Relaxed structures: HfCoGe

In HfCoGe, one Co atom in 12 (next to 6 Ge and 3 Hf) was replaced by Mn, Ni or Ir. All runs used one cell of 36 atoms, in which the atoms and the lattice relaxed.

HfCoGe (P-62c), relaxed in r2SCAN:
{"group": "P-62c", "cell": {"a": 6.666, "c": 6.961}, "sites": [["Co", "2b", 0, 0, 0.25], ["Co", "4f", "1/3", "2/3", 0.0223], ["Ge", "6g", 0, 0.2628, 0], ["Hf", "6h", 0.0106, 0.6069, 0.75]]}

Mn substituting for Co (next to 6 Ge and 3 Hf) in HfCoGe (P-62c), 1 in 12, spin-polarized, relaxed in PBEsol:
{"group": "P-6", "cell": {"a": 6.728, "c": 13.501}, "sites": [["Co", "1b", 0, 0, 0.5], ["Co", "2g", 0, 0, 0.2455], ["Co", "2h", "1/3", "2/3", 0.1375], ["Co", "2h", "1/3", "2/3", 0.3641], ["Co", "2i", "2/3", "1/3", 0.1158], ["Co", "2i", "2/3", "1/3", 0.3862], ["Ge", "6l", 0.0007, 0.7294, 0.1245], ["Ge", "6l", 0.2637, 0.2636, 0.3742], ["Hf", "3j", 0.0104, 0.4013, 0], ["Hf", "3k", 0.0107, 0.4017, 0.5], ["Hf", "6l", 0.4021, 0.011, 0.2496], ["Mn", "1a", 0, 0, 0]]}

Ni substituting for Co (next to 6 Ge and 3 Hf) in HfCoGe (P-62c), 1 in 12, relaxed in PBEsol:
{"group": "P-6", "cell": {"a": 6.632, "c": 13.879}, "sites": [["Co", "1b", 0, 0, 0.5], ["Co", "2g", 0, 0, 0.25], ["Co", "2h", "1/3", "2/3", 0.1372], ["Co", "2h", "1/3", "2/3", 0.3629], ["Co", "2i", "2/3", "1/3", 0.113], ["Co", "2i", "2/3", "1/3", 0.3859], ["Ge", "6l", 0.0005, 0.7383, 0.3752], ["Ge", "6l", 0.0006, 0.7371, 0.1262], ["Hf", "3j", 0.0123, 0.4091, 0], ["Hf", "3k", 0.0117, 0.4054, 0.5], ["Hf", "6l", 0.404, 0.0121, 0.2508], ["Ni", "1a", 0, 0, 0]]}

Ni substituting for Co (next to 6 Ge and 3 Hf) in HfCoGe (P-62c), 1 in 12, relaxed in r2SCAN:
{"group": "P-6", "cell": {"a": 6.66, "c": 13.967}, "sites": [["Co", "1b", 0, 0, 0.5], ["Co", "2g", 0, 0, 0.2499], ["Co", "2h", "1/3", "2/3", 0.1379], ["Co", "2h", "1/3", "2/3", 0.3623], ["Co", "2i", "2/3", "1/3", 0.112], ["Co", "2i", "2/3", "1/3", 0.3867], ["Ge", "6l", 0.0005, 0.7374, 0.3752], ["Ge", "6l", 0.0005, 0.7361, 0.1262], ["Hf", "3j", 0.0125, 0.4083, 0], ["Hf", "3k", 0.0117, 0.404, 0.5], ["Hf", "6l", 0.4029, 0.0122, 0.2508], ["Ni", "1a", 0, 0, 0]]}

Ir substituting for Co (next to 6 Ge and 3 Hf) in HfCoGe (P-62c), 1 in 12, relaxed in PBEsol:
{"group": "P-6", "cell": {"a": 6.652, "c": 13.953}, "sites": [["Co", "1b", 0, 0, 0.5], ["Co", "2g", 0, 0, 0.2518], ["Co", "2h", "1/3", "2/3", 0.1379], ["Co", "2h", "1/3", "2/3", 0.3658], ["Co", "2i", "2/3", "1/3", 0.1162], ["Co", "2i", "2/3", "1/3", 0.3869], ["Ge", "6l", 0.0008, 0.7329, 0.1304], ["Ge", "6l", 0.2622, 0.2621, 0.3764], ["Hf", "3j", 0.0108, 0.4149, 0], ["Hf", "3k", 0.0108, 0.4041, 0.5], ["Hf", "6l", 0.4038, 0.0108, 0.2527], ["Ir", "1a", 0, 0, 0]]}

Ir substituting for Co (next to 6 Ge and 3 Hf) in HfCoGe (P-62c), 1 in 12, relaxed in r2SCAN:
{"group": "P-6", "cell": {"a": 6.682, "c": 14.036}, "sites": [["Co", "1b", 0, 0, 0.5], ["Co", "2g", 0, 0, 0.2518], ["Co", "2h", "1/3", "2/3", 0.1389], ["Co", "2h", "1/3", "2/3", 0.3648], ["Co", "2i", "2/3", "1/3", 0.1151], ["Co", "2i", "2/3", "1/3", 0.3878], ["Ge", "6l", 0.0007, 0.7321, 0.1302], ["Ge", "6l", 0.2633, 0.2631, 0.3764], ["Hf", "3j", 0.0116, 0.4141, 0], ["Hf", "3k", 0.011, 0.4029, 0.5], ["Hf", "6l", 0.4028, 0.0112, 0.2527], ["Ir", "1a", 0, 0, 0]]}
